Relaxed surfaces of Pt3B (P6322)

Miller indices refer to the conventional cell with roughly a = 5.2 Å, c = 4.8 Å. A slab's termination, or an adsorbate's site, needn't be the most stable one. Unless it was free, the lattice is the bulk crystal's, which may come from another functional.

A (0001) slab (8 B and 24 Pt atoms), relaxed in r2SCAN with the first 16 atoms held:
32
Lattice="5.0784 0 0 0 8.7961 0 0 0 22.7752" pbc="T T F"
Pt 3.465 0 9.554
Pt 0.807 1.397 9.554
Pt 3.346 3.001 9.554
Pt 0.926 4.398 9.554
Pt 3.346 5.795 9.554
Pt 0.807 7.399 9.554
B 2.539 1.466 10.777
B 0 5.864 10.777
Pt 1.613 0 11.999
Pt 4.272 1.397 11.999
Pt 1.732 3.001 11.999
Pt 4.153 4.398 11.999
Pt 1.732 5.795 11.999
Pt 4.272 7.399 11.999
B 0 2.932 13.221
B 2.539 7.33 13.221
Pt 1.76 2.94 7.146
Pt 4.204 4.458 7.15
Pt 1.648 0.07 7.168
Pt 4.183 1.412 7.159
Pt 1.66 5.803 7.155
Pt 4.296 7.324 7.158
B 0.005 2.932 8.245
B 2.533 7.333 8.247
Pt 3.272 2.924 14.378
Pt 0.867 4.46 14.432
Pt 3.341 5.713 14.447
Pt 0.745 1.555 14.65
Pt 4.041 8.374 14.695
B 2.695 1.053 14.912
B 0.111 6.303 14.937
Pt 1.497 7.754 14.951

A (0001) slab (8 B and 24 Pt atoms), relaxed in r2SCAN with the first 16 atoms held:
32
Lattice="5.0784 0 0 0 8.7961 0 0 0 22.7752" pbc="T T F"
Pt 1.648 0.07 5.918
Pt 4.183 1.412 5.909
Pt 1.76 2.94 5.896
Pt 4.204 4.458 5.9
Pt 1.66 5.803 5.905
Pt 4.296 7.324 5.908
B 0.005 2.932 6.995
B 2.533 7.333 6.997
Pt 3.465 0 8.304
Pt 0.807 1.397 8.304
Pt 3.346 3.001 8.304
Pt 0.926 4.398 8.304
Pt 3.346 5.795 8.304
Pt 0.807 7.399 8.304
B 2.539 1.466 9.527
B 0 5.864 9.527
Pt 4.282 1.403 10.731
Pt 1.627 3.024 10.707
Pt 4.091 4.405 10.709
Pt 4.276 7.428 10.723
Pt 1.725 5.874 10.78
Pt 1.645 8.773 10.784
B 4.988 2.977 11.988
B 2.642 7.355 12.053
Pt 3.191 2.909 13.093
Pt 0.842 4.485 13.146
Pt 3.338 5.68 13.226
Pt 0.718 1.527 13.315
Pt 4.033 8.362 13.477
B 2.654 1.026 13.652
B 0.087 6.3 13.741
Pt 1.491 7.727 13.74

A (0001) slab (8 B and 24 Pt atoms), relaxed in r2SCAN with the first 16 atoms held:
32
Lattice="5.0784 0 0 0 8.7961 0 0 0 22.7752" pbc="T T F"
B 2.695 1.053 6.613
B 0.111 6.303 6.588
Pt 1.497 7.754 6.574
Pt 4.041 8.374 6.83
Pt 0.745 1.555 6.875
Pt 3.272 2.924 7.147
Pt 0.867 4.46 7.093
Pt 3.341 5.713 7.078
B 0 2.932 8.304
B 2.539 7.33 8.304
Pt 1.613 0 9.527
Pt 4.272 1.397 9.527
Pt 1.732 3.001 9.527
Pt 4.153 4.398 9.527
Pt 1.732 5.795 9.527
Pt 4.272 7.399 9.527
B 2.56 1.454 10.783
B 5.069 5.868 10.777
Pt 0.796 1.437 11.949
Pt 0.878 7.385 11.945
Pt 3.378 3.014 11.959
Pt 0.896 4.368 11.958
Pt 3.331 5.815 11.97
Pt 3.493 8.754 11.958
B 0.001 2.901 13.327
B 2.559 7.368 13.328
Pt 1.562 0.103 14.298
Pt 4.097 1.375 14.316
Pt 1.8 2.991 14.347
Pt 4.297 4.475 14.403
Pt 1.755 5.79 14.395
Pt 4.351 7.269 14.35

A (0001) slab with C added as an adsorbate (16 B, 1 C and 48 Pt atoms), relaxed in r2SCAN with the first 32 atoms held:
65
Lattice="5.0784 8.7961 0 -5.0784 8.7961 0 0 0 22.7752" pbc="T T F"
B 0.111 6.303 6.588
Pt -3.582 7.754 6.574
Pt 1.497 7.754 6.574
B -2.383 9.849 6.613
B 2.695 9.849 6.613
B 0.111 15.099 6.588
Pt -1.038 8.374 6.83
Pt 4.041 8.374 6.83
Pt 0.745 1.555 6.875
Pt 0.745 10.351 6.875
Pt 0.867 4.46 7.093
Pt -1.737 5.713 7.078
Pt -1.807 11.72 7.147
Pt 3.272 11.72 7.147
Pt 0.867 13.257 7.093
Pt -1.737 14.509 7.078
B 0 2.932 8.304
B -2.539 7.33 8.304
B 2.539 7.33 8.304
B 0 11.728 8.304
Pt -0.807 1.397 9.527
Pt 1.732 3.001 9.527
Pt -0.926 4.398 9.527
Pt -3.346 5.795 9.527
Pt 1.732 5.795 9.527
Pt -0.807 7.399 9.527
Pt 4.272 7.399 9.527
Pt -3.465 8.796 9.527
Pt 1.613 8.796 9.527
Pt -0.807 10.193 9.527
Pt 1.732 11.797 9.527
Pt -0.926 13.194 9.527
B -0.039 5.861 10.776
B -2.522 10.241 10.769
B 2.559 10.274 10.771
B 0.021 14.655 10.775
Pt 0.782 1.418 11.922
Pt 0.877 7.369 11.925
Pt -1.539 8.763 11.928
Pt 3.48 8.78 11.944
Pt -1.722 11.822 11.929
Pt -1.72 14.604 11.949
Pt -1.676 3.024 11.967
Pt 0.869 4.392 12.003
Pt -1.783 5.833 11.985
Pt -4.216 7.367 11.995
Pt 0.858 10.237 12.022
Pt 0.896 13.119 11.963
B 2.571 7.33 13.23
B 0.095 2.822 13.347
B -2.458 7.49 13.339
B -0.154 11.708 13.349
Pt -0.679 7.148 14.328
Pt -3.557 8.987 14.266
Pt -0.933 10.03 14.283
Pt 4.002 10.232 14.327
Pt -3.143 11.788 14.293
Pt 1.851 5.803 14.432
Pt 4.234 7.476 14.439
Pt 1.577 8.712 14.406
Pt -0.747 13.406 14.354
Pt -0.651 4.438 14.509
Pt 1.642 11.573 14.486
Pt 1.594 14.802 14.477
C -2.527 4.406 14.898

A (0001) slab with C added as an adsorbate (16 B, 1 C and 48 Pt atoms), relaxed in r2SCAN with the first 32 atoms held:
65
Lattice="5.0784 8.7961 0 -5.0784 8.7961 0 0 0 22.7752" pbc="T T F"
B 0.111 6.303 6.588
Pt -3.582 7.754 6.574
Pt 1.497 7.754 6.574
B -2.383 9.849 6.613
B 2.695 9.849 6.613
B 0.111 15.099 6.588
Pt -1.038 8.374 6.83
Pt 4.041 8.374 6.83
Pt 0.745 1.555 6.875
Pt 0.745 10.351 6.875
Pt 0.867 4.46 7.093
Pt -1.737 5.713 7.078
Pt -1.807 11.72 7.147
Pt 3.272 11.72 7.147
Pt 0.867 13.257 7.093
Pt -1.737 14.509 7.078
B 0 2.932 8.304
B -2.539 7.33 8.304
B 2.539 7.33 8.304
B 0 11.728 8.304
Pt -0.807 1.397 9.527
Pt 1.732 3.001 9.527
Pt -0.926 4.398 9.527
Pt -3.346 5.795 9.527
Pt 1.732 5.795 9.527
Pt -0.807 7.399 9.527
Pt 4.272 7.399 9.527
Pt -3.465 8.796 9.527
Pt 1.613 8.796 9.527
Pt -0.807 10.193 9.527
Pt 1.732 11.797 9.527
Pt -0.926 13.194 9.527
B -0.003 5.858 10.759
B -2.512 10.283 10.788
B 2.549 10.265 10.785
B -0.021 14.617 10.8
Pt -1.534 2.894 11.94
Pt 0.865 4.376 11.947
Pt 3.246 5.915 11.904
Pt -4.223 7.335 11.941
Pt 3.595 8.786 11.919
Pt 0.754 10.197 11.894
Pt -1.73 5.741 11.994
Pt 0.759 7.397 11.981
Pt -1.682 8.741 11.964
Pt -4.144 10.372 12.049
Pt -1.663 11.918 11.978
Pt 0.952 13.122 11.964
B 2.537 7.543 13.217
B -2.611 7.286 13.314
B 0.098 11.643 13.276
Pt 2.027 11.659 14.225
Pt 1.789 3.1 14.34
Pt -0.696 4.49 14.321
Pt -3.541 8.867 14.284
Pt 1.389 8.902 14.272
Pt -1.086 10.255 14.268
Pt 1.636 5.953 14.433
Pt -0.889 7.384 14.439
Pt 4.009 9.71 14.409
Pt -0.719 15.761 14.36
Pt -3.135 5.669 14.475
B -0.114 2.597 14.582
Pt -0.343 12.937 14.888
C -1.719 14.219 15.018

A (0001) slab with CH3 added as an adsorbate (16 B, 1 C, 3 H and 48 Pt atoms), relaxed in r2SCAN with the first 32 atoms held:
68
Lattice="5.0784 8.7961 0 -5.0784 8.7961 0 0 0 22.7752" pbc="T T F"
Pt -0.874 4.458 5.9
Pt 1.66 5.803 5.905
Pt -0.782 7.324 5.908
Pt -3.431 8.866 5.918
Pt 1.648 8.866 5.918
Pt -0.896 10.208 5.909
Pt 4.183 10.208 5.909
Pt -3.318 11.736 5.896
Pt 1.76 11.736 5.896
Pt -0.874 13.254 5.9
Pt 1.66 14.599 5.905
Pt -0.782 16.12 5.908
B 0.005 2.932 6.995
B -2.545 7.333 6.997
B 2.533 7.333 6.997
B 0.005 11.728 6.995
Pt 0.807 1.397 8.304
Pt -1.732 3.001 8.304
Pt 0.926 4.398 8.304
Pt -1.732 5.795 8.304
Pt 3.346 5.795 8.304
Pt -4.272 7.399 8.304
Pt 0.807 7.399 8.304
Pt -1.613 8.796 8.304
Pt 3.465 8.796 8.304
Pt 0.807 10.193 8.304
Pt -1.732 11.797 8.304
Pt 0.926 13.194 8.304
B 0 5.864 9.527
B -2.539 10.262 9.527
B 2.539 10.262 9.527
B 0 14.66 9.527
Pt 1.568 2.99 10.726
Pt -0.973 4.391 10.699
Pt 1.761 5.759 10.7
Pt -3.274 5.94 10.728
Pt -0.789 7.443 10.7
Pt 1.702 8.663 10.728
Pt -3.479 8.815 10.748
Pt 4.26 10.17 10.749
Pt -0.732 10.261 10.713
Pt 1.635 11.829 10.712
Pt -0.908 13.096 10.713
Pt -0.783 16.196 10.749
B -0.158 2.935 11.997
B 2.611 7.194 11.997
B -2.457 7.462 11.997
B -0.003 11.73 12.267
Pt 1.195 10.08 13.005
Pt -2.032 11.518 13.005
Pt 0.828 13.592 13.005
Pt -1.239 8.859 13.157
Pt 3.103 12.094 13.156
Pt -1.87 14.237 13.157
Pt 0.726 4.433 13.288
Pt -1.604 5.95 13.29
Pt 0.873 7.21 13.288
Pt 0.22 1.679 13.633
Pt -3.736 7.765 13.632
Pt 3.51 8.152 13.633
B -2.928 9.789 13.72
B 3.139 10.166 13.722
B -0.219 15.235 13.718
B 0.001 5.863 14.657
C 0.004 5.86 16.206
H -0.664 5.086 16.592
H 1.008 5.666 16.592
H -0.331 6.824 16.596

A (0001) slab (16 B and 48 Pt atoms), relaxed in r2SCAN with the first 32 atoms held:
64
Lattice="5.0784 8.7961 0 -5.0784 8.7961 0 0 0 22.7752" pbc="T T F"
Pt -0.874 4.458 5.9
Pt 1.66 5.803 5.905
Pt -0.782 7.324 5.908
Pt -3.431 8.866 5.918
Pt 1.648 8.866 5.918
Pt -0.896 10.208 5.909
Pt 4.183 10.208 5.909
Pt -3.318 11.736 5.896
Pt 1.76 11.736 5.896
Pt -0.874 13.254 5.9
Pt 1.66 14.599 5.905
Pt -0.782 16.12 5.908
B 0.005 2.932 6.995
B -2.545 7.333 6.997
B 2.533 7.333 6.997
B 0.005 11.728 6.995
Pt 0.807 1.397 8.304
Pt -1.732 3.001 8.304
Pt 0.926 4.398 8.304
Pt -1.732 5.795 8.304
Pt 3.346 5.795 8.304
Pt -4.272 7.399 8.304
Pt 0.807 7.399 8.304
Pt -1.613 8.796 8.304
Pt 3.465 8.796 8.304
Pt 0.807 10.193 8.304
Pt -1.732 11.797 8.304
Pt 0.926 13.194 8.304
B 0 5.864 9.527
B -2.539 10.262 9.527
B 2.539 10.262 9.527
B 0 14.66 9.527
Pt 1.579 2.987 10.738
Pt -0.962 4.385 10.701
Pt 1.76 5.771 10.702
Pt -3.281 5.934 10.739
Pt -0.8 7.435 10.702
Pt 1.701 8.671 10.739
Pt -3.477 8.812 10.749
Pt -0.718 10.24 10.696
Pt 4.263 10.174 10.75
Pt 1.646 11.851 10.696
Pt -0.931 13.094 10.696
Pt -0.786 16.197 10.75
B -0.147 2.93 12.012
B 2.613 7.205 12.012
B -2.468 7.458 12.012
B -0.002 11.728 12.173
Pt 1.154 10.124 13.014
Pt -1.969 11.531 13.015
Pt 0.811 13.531 13.014
Pt -1.277 8.875 13.141
Pt 3.109 12.051 13.14
Pt -1.835 14.261 13.142
Pt 0.814 4.333 13.316
Pt -1.737 5.925 13.319
Pt 0.919 7.338 13.318
Pt 0.193 1.614 13.639
Pt -3.779 7.823 13.639
Pt 3.584 8.158 13.639
B -2.91 9.855 13.772
B 3.077 10.146 13.771
B -0.168 15.185 13.771
B -0.001 5.865 14.251

A (0001) slab with CO added as an adsorbate (16 B, 1 C, 1 O and 48 Pt atoms), relaxed in r2SCAN with the first 32 atoms held:
66
Lattice="5.0784 8.7961 0 -5.0784 8.7961 0 0 0 22.7752" pbc="T T F"
B 0.111 6.303 6.588
Pt -3.582 7.754 6.574
Pt 1.497 7.754 6.574
B -2.383 9.849 6.613
B 2.695 9.849 6.613
B 0.111 15.099 6.588
Pt -1.038 8.374 6.83
Pt 4.041 8.374 6.83
Pt 0.745 1.555 6.875
Pt 0.745 10.351 6.875
Pt 0.867 4.46 7.093
Pt -1.737 5.713 7.078
Pt -1.807 11.72 7.147
Pt 3.272 11.72 7.147
Pt 0.867 13.257 7.093
Pt -1.737 14.509 7.078
B 0 2.932 8.304
B -2.539 7.33 8.304
B 2.539 7.33 8.304
B 0 11.728 8.304
Pt -0.807 1.397 9.527
Pt 1.732 3.001 9.527
Pt -0.926 4.398 9.527
Pt -3.346 5.795 9.527
Pt 1.732 5.795 9.527
Pt -0.807 7.399 9.527
Pt 4.272 7.399 9.527
Pt -3.465 8.796 9.527
Pt 1.613 8.796 9.527
Pt -0.807 10.193 9.527
Pt 1.732 11.797 9.527
Pt -0.926 13.194 9.527
B -0.004 5.875 10.773
B -2.525 10.247 10.775
B 2.547 10.255 10.775
B -0.009 14.666 10.765
Pt 0.786 1.421 11.937
Pt -1.714 3.022 11.943
Pt 0.901 4.37 11.946
Pt -4.237 7.397 11.943
Pt 0.774 10.229 11.948
Pt -1.731 5.829 11.99
Pt 3.335 5.79 11.965
Pt 0.871 7.395 11.962
Pt -1.592 8.753 11.969
Pt 3.446 8.771 11.992
Pt -1.71 11.779 11.991
Pt 0.906 13.179 11.951
B -0.005 2.907 13.277
B 2.56 7.314 13.314
B -2.558 7.366 13.297
B 0.038 11.722 13.302
Pt -3.521 8.881 14.307
Pt 1.633 8.96 14.341
Pt 4.135 10.188 14.327
Pt -3.309 11.766 14.348
Pt 1.82 11.82 14.341
Pt -0.795 4.451 14.397
Pt -3.329 5.809 14.408
Pt 1.765 5.752 14.384
Pt -0.723 7.211 14.409
Pt -1.019 10.207 14.387
Pt -0.782 13.253 14.408
Pt -0.733 16.054 14.354
C -0.035 8.791 15.605
O -0.023 8.802 16.789

A (0001) slab with CO added as an adsorbate (16 B, 1 C, 1 O and 48 Pt atoms), relaxed in r2SCAN with the first 32 atoms held:
66
Lattice="5.0784 8.7961 0 -5.0784 8.7961 0 0 0 22.7752" pbc="T T F"
B 0.111 6.303 6.588
Pt -3.582 7.754 6.574
Pt 1.497 7.754 6.574
B -2.383 9.849 6.613
B 2.695 9.849 6.613
B 0.111 15.099 6.588
Pt -1.038 8.374 6.83
Pt 4.041 8.374 6.83
Pt 0.745 1.555 6.875
Pt 0.745 10.351 6.875
Pt 0.867 4.46 7.093
Pt -1.737 5.713 7.078
Pt -1.807 11.72 7.147
Pt 3.272 11.72 7.147
Pt 0.867 13.257 7.093
Pt -1.737 14.509 7.078
B 0 2.932 8.304
B -2.539 7.33 8.304
B 2.539 7.33 8.304
B 0 11.728 8.304
Pt -0.807 1.397 9.527
Pt 1.732 3.001 9.527
Pt -0.926 4.398 9.527
Pt -3.346 5.795 9.527
Pt 1.732 5.795 9.527
Pt -0.807 7.399 9.527
Pt 4.272 7.399 9.527
Pt -3.465 8.796 9.527
Pt 1.613 8.796 9.527
Pt -0.807 10.193 9.527
Pt 1.732 11.797 9.527
Pt -0.926 13.194 9.527
B -0.023 5.866 10.783
B 2.559 10.229 10.79
B -2.528 10.255 10.775
B -0.006 14.674 10.773
Pt 0.776 1.403 11.929
Pt -1.734 3.013 11.938
Pt 0.9 4.358 11.938
Pt -4.179 7.38 11.933
Pt 0.864 7.409 11.913
Pt 0.865 13.157 11.939
Pt -1.764 5.823 11.974
Pt 3.33 5.771 11.954
Pt 3.496 8.736 11.952
Pt -1.576 8.806 12.006
Pt 0.767 10.27 11.976
Pt -1.707 11.755 12.045
B -0.024 2.898 13.248
B 2.499 7.289 13.279
B -2.452 7.417 13.363
B -0.023 11.658 13.409
Pt 1.658 8.903 14.248
Pt -0.615 7.145 14.294
Pt -3.67 8.825 14.302
Pt -3.352 11.64 14.321
Pt 1.799 11.952 14.333
Pt -0.776 4.44 14.394
Pt 1.817 5.651 14.369
Pt -3.385 5.933 14.429
Pt 4.218 7.351 14.41
Pt -1.04 9.948 14.432
Pt 4.045 10.285 14.38
Pt -0.719 13.342 14.366
C -0.853 10.222 16.262
O -0.747 10.363 17.389

A (0001) slab (12 B and 36 Pt atoms), relaxed in r2SCAN with the first 16 atoms held:
48
Lattice="5.0784 0 0 0 8.7961 0 0 0 27.6639" pbc="T T F"
Pt 1.613 0 11.999
Pt 4.272 1.397 11.999
Pt 1.732 3.001 11.999
Pt 4.153 4.398 11.999
Pt 1.732 5.795 11.999
Pt 4.272 7.399 11.999
B 0 2.932 13.221
B 2.539 7.33 13.221
Pt 3.465 0 14.443
Pt 0.807 1.397 14.443
Pt 3.346 3.001 14.443
Pt 0.926 4.398 14.443
Pt 3.346 5.795 14.443
Pt 0.807 7.399 14.443
B 2.539 1.466 15.665
B 0 5.864 15.665
Pt 1.648 0.089 7.187
Pt 4.184 1.38 7.19
Pt 1.793 2.924 7.19
Pt 4.182 4.489 7.188
Pt 1.641 5.774 7.192
Pt 4.333 7.324 7.19
B 5.078 2.936 8.208
B 2.538 7.33 8.206
Pt 0.779 1.428 9.581
Pt 3.384 3.015 9.579
Pt 0.912 4.359 9.58
Pt 3.317 5.829 9.583
Pt 0.849 7.411 9.579
Pt 3.456 8.759 9.578
B 2.54 1.467 10.739
B 0.001 5.866 10.742
Pt 1.642 3.03 16.841
Pt 4.1 4.4 16.836
Pt 1.66 0.003 16.95
Pt 4.285 1.402 16.865
Pt 1.747 5.876 16.895
Pt 4.321 7.429 16.871
B 5.006 2.992 18.133
B 2.666 7.341 18.175
Pt 3.206 2.884 19.213
Pt 0.873 4.468 19.296
Pt 3.371 5.648 19.325
Pt 0.754 1.494 19.389
Pt 4.072 8.34 19.596
B 2.683 0.992 19.755
B 0.104 6.287 19.863
Pt 1.527 7.691 19.869

A (0001) slab (12 B and 36 Pt atoms), relaxed in r2SCAN:
48
Lattice="5.0784 0 0 0 8.7961 0 0 0 28.886" pbc="T T F"
B 4.991 3.205 7.771
Pt 1.055 4.783 7.933
Pt 3.076 3.082 8.288
Pt 3.538 5.921 8.314
Pt 0.594 1.478 8.494
Pt 1.049 7.445 8.5
Pt 3.554 8.612 8.584
B 2.499 1.375 9.413
B 0.138 5.823 9.513
Pt 4.236 4.295 10.662
Pt 1.874 5.696 10.715
Pt 1.727 2.918 10.791
Pt 1.59 0.065 10.891
Pt 4.136 1.321 10.884
Pt 4.402 7.262 10.902
B 2.544 7.283 11.933
B 5.053 2.884 11.984
Pt 0.897 4.43 13.134
Pt 3.276 2.978 13.18
Pt 3.385 5.768 13.208
Pt 0.719 1.39 13.287
Pt 0.881 7.395 13.278
Pt 3.443 8.688 13.305
B 2.524 1.447 14.416
B 0.015 5.845 14.47
Pt 1.658 2.997 15.608
Pt 4.174 4.29 15.581
Pt 1.821 5.788 15.599
Pt 4.232 1.37 15.679
Pt 4.342 7.376 15.706
Pt 1.642 0.032 15.752
B 2.565 7.282 16.902
B 5.074 2.885 16.953
Pt 3.215 2.864 17.984
Pt 0.949 4.463 17.995
Pt 3.482 5.719 18.002
Pt 0.812 7.316 18.095
Pt 0.665 1.298 18.171
Pt 3.382 8.693 18.224
B 2.402 1.425 19.373
B 0.04 5.773 19.473
Pt 4.063 4.214 20.302
Pt 1.491 3.047 20.386
Pt 1.945 5.876 20.392
Pt 4.079 1.523 20.573
Pt 4.541 7.48 20.598
Pt 1.484 0.385 20.953
B 2.627 7.603 21.115

A (11-20) slab (20 B and 60 Pt atoms), relaxed in r2SCAN:
80
Lattice="4.8887 0 0 0 17.5921 0 0 0 26.916" pbc="T T F"
Pt 0.035 5.328 7.972
Pt 0.058 17.295 8.01
Pt 4.776 2.478 8.088
Pt 2.393 3.909 8.117
Pt 0.004 14.538 8.127
B 0.636 7.227 8.224
Pt 4.726 11.753 8.233
Pt 2.373 13.164 8.245
Pt 4.684 9.018 8.337
Pt 2.381 1.129 8.361
Pt 2.296 10.374 8.516
Pt 2.443 15.925 8.468
Pt 2.644 7.086 8.569
B 3.364 5.236 9.368
B 1.354 2.712 9.511
B 3.609 17.409 9.51
B 1.386 11.891 9.626
B 3.466 14.347 9.596
Pt 0.045 7.154 10.342
Pt 4.841 4.138 10.527
Pt 0.058 1.188 10.588
Pt 0.059 15.952 10.615
Pt 0.224 10.241 10.655
Pt 0.01 13.168 10.734
Pt 2.577 8.735 10.901
Pt 2.487 5.67 11.211
Pt 2.379 2.87 11.338
Pt 2.48 17.525 11.311
Pt 2.47 11.857 11.427
Pt 2.531 14.614 11.472
B 1.333 7.393 11.97
B 3.614 10.165 12.088
B 3.693 1.426 12.255
B 1.255 16.077 12.368
Pt 0.044 5.821 12.816
Pt 4.841 3.023 13.008
Pt 0.037 8.748 13.016
Pt 4.865 11.741 13.098
Pt 0.068 14.524 13.217
Pt 0.024 17.549 13.223
Pt 2.468 4.442 13.693
Pt 2.513 7.466 13.699
Pt 2.421 10.249 13.818
Pt 2.397 1.375 13.908
Pt 2.482 13.242 13.901
Pt 2.488 16.169 14.1
B 3.7 5.914 14.548
B 1.249 2.972 14.661
B 1.17 11.825 14.828
B 3.778 14.598 14.946
Pt 0.086 7.376 15.444
Pt 0.026 10.133 15.489
Pt 4.824 1.528 15.578
Pt 0.036 4.465 15.605
Pt 0.043 16.32 15.705
Pt 0.132 13.255 16.015
Pt 2.455 8.823 16.182
Pt 2.502 3.21 16.328
Pt 2.504 6.038 16.301
Pt 2.669 11.749 16.261
Pt 2.396 0.26 16.389
Pt 2.49 14.836 16.574
B 1.022 7.644 17.32
B 3.83 10.099 17.29
B 3.798 1.686 17.406
B 1.165 4.581 17.406
B 0.92 16.754 17.548
Pt 0.2 14.904 18.347
Pt 4.888 6.066 18.448
Pt 4.74 11.616 18.4
Pt 4.825 3.269 18.555
Pt 2.239 12.972 18.579
Pt 4.818 8.826 18.671
Pt 2.281 10.237 18.683
B 3.081 14.764 18.692
Pt 4.837 0.489 18.799
Pt 2.332 1.92 18.828
Pt 2.448 7.452 18.789
Pt 2.502 4.695 18.906
Pt 2.479 16.662 18.944

A (11-21) slab (20 B and 60 Pt atoms), relaxed in r2SCAN with the first 22 atoms held:
80
Lattice="7.0491 0 0 -3.1221 13.7481 0 0 0 25.4869" pbc="T T F"
Pt 2.411 3.703 10.748
Pt 0.849 10.577 10.748
B 6.201 2.553 11.617
B 4.64 9.427 11.617
Pt -0.447 5.985 12.485
Pt -2.008 12.859 12.485
Pt 2.943 1.49 12.591
Pt 4.687 3.674 12.591
Pt 1.382 8.364 12.591
Pt 3.126 10.548 12.591
B 4.506 5.782 12.743
B 2.945 12.656 12.743
Pt 0.667 3.307 12.896
Pt 2.411 5.491 12.896
Pt -0.894 10.181 12.896
Pt 0.849 12.365 12.896
Pt 5.801 0.996 13.002
Pt 4.24 7.871 13.002
B 0.982 6.72 13.87
B -0.579 13.594 13.87
Pt 2.943 3.278 14.739
Pt 1.382 10.152 14.739
Pt 3.965 4.193 7.914
Pt 1.537 13.441 7.935
Pt 5.971 2.097 8.016
Pt -0.246 11.181 8.102
B 6.023 4.243 8.187
B -2.356 11.176 8.201
B 0.891 1.672 8.27
Pt 2.924 1.705 8.251
Pt 1.07 3.846 8.309
Pt 3.161 7.028 8.28
Pt -2.006 9.115 8.27
Pt 2.633 10.742 8.334
Pt -2.746 13.269 8.427
Pt -1.185 6.282 8.47
Pt 0.723 8.53 8.47
B 2.699 5.203 9.168
B 1.28 12.06 9.35
Pt 1.15 6.261 10.17
Pt 3.106 8.813 10.274
Pt -0.322 13.243 10.269
B 2.679 1.627 10.412
Pt 4.748 1.685 10.351
Pt -0.726 4.199 10.358
Pt -2.09 11.115 10.359
Pt 0.601 1.355 10.53
B 1.016 8.411 10.488
Pt 4.129 5.976 10.683
Pt -1.081 8.085 10.695
Pt 2.717 12.929 10.679
Pt 0.906 0.876 14.765
Pt 4.932 5.615 14.79
Pt 3.125 12.389 14.8
Pt -0.471 7.877 14.99
Pt 4.097 0.516 15.102
Pt 5.803 2.767 15.111
B 0.877 2.959 15.064
Pt 2.601 7.201 15.137
B -0.77 9.97 15.051
Pt 0.626 5.064 15.201
Pt -1.109 12.025 15.19
Pt 4.151 9.497 15.343
B 4.341 4.063 16.106
B 2.757 10.719 16.384
Pt 1.15 11.943 16.972
Pt 6.28 0.707 17.06
Pt 1.109 2.872 17.11
Pt 4.783 7.122 17.072
Pt 2.142 0.251 17.178
Pt 1.755 8.871 17.157
Pt -0.829 10.118 17.2
B 4.267 0.244 17.267
B 2.627 6.979 17.316
B -0.34 8.17 17.277
Pt 4.119 11.911 17.308
Pt 3.88 2.319 17.354
Pt 5.855 4.349 17.433
Pt 2.975 4.947 17.428
Pt 0.546 6.385 17.512

A (10-10) slab (12 B and 36 Pt atoms), relaxed in r2SCAN:
48
Lattice="4.8887 0 0 0 10.1568 0 0 0 27.4141" pbc="T T F"
Pt 0.067 2.154 7.616
Pt 2.532 3.5 7.627
Pt 2.306 0.688 8.078
Pt 0.211 4.789 8.116
Pt 4.671 9.6 8.437
B 3.708 7.801 8.476
Pt 2.711 6.018 8.551
B 3.389 2.203 8.949
B 1.272 0.114 9.836
B 1.114 5.116 9.897
Pt 0.128 7.036 9.878
Pt 2.44 8.534 9.965
Pt 0.002 1.775 10.339
Pt 2.436 3.422 10.384
Pt 2.429 0.856 11.522
Pt 0.021 4.254 11.489
Pt 2.379 6.061 11.452
Pt 0.045 9.339 11.518
Pt 4.847 6.883 12.779
Pt 2.435 8.447 12.828
B 3.593 5.107 12.872
Pt 4.862 1.732 13.007
Pt 2.534 3.234 13.054
B 3.664 10.142 13.066
B 1.22 7.632 14.348
Pt 0.09 4.383 14.36
Pt 2.418 5.885 14.408
B 1.148 2.51 14.543
Pt 2.402 0.735 14.635
Pt 4.88 9.327 14.586
Pt 2.465 3.363 15.925
Pt 4.874 6.762 15.893
Pt 2.49 8.435 15.896
Pt 4.823 1.556 15.962
Pt 4.88 4.195 17.03
Pt 2.446 5.843 17.075
Pt 4.885 9.241 17.449
Pt 2.572 0.581 17.536
B 3.558 2.501 17.517
B 3.716 7.504 17.578
B 0.944 5.415 18.465
Pt 0.267 1.6 18.863
B 1.263 9.974 18.938
Pt 2.226 8.174 18.977
Pt 2.655 2.829 19.298
Pt 4.75 6.929 19.336
Pt 0.088 4.118 19.787
Pt 2.512 5.464 19.798
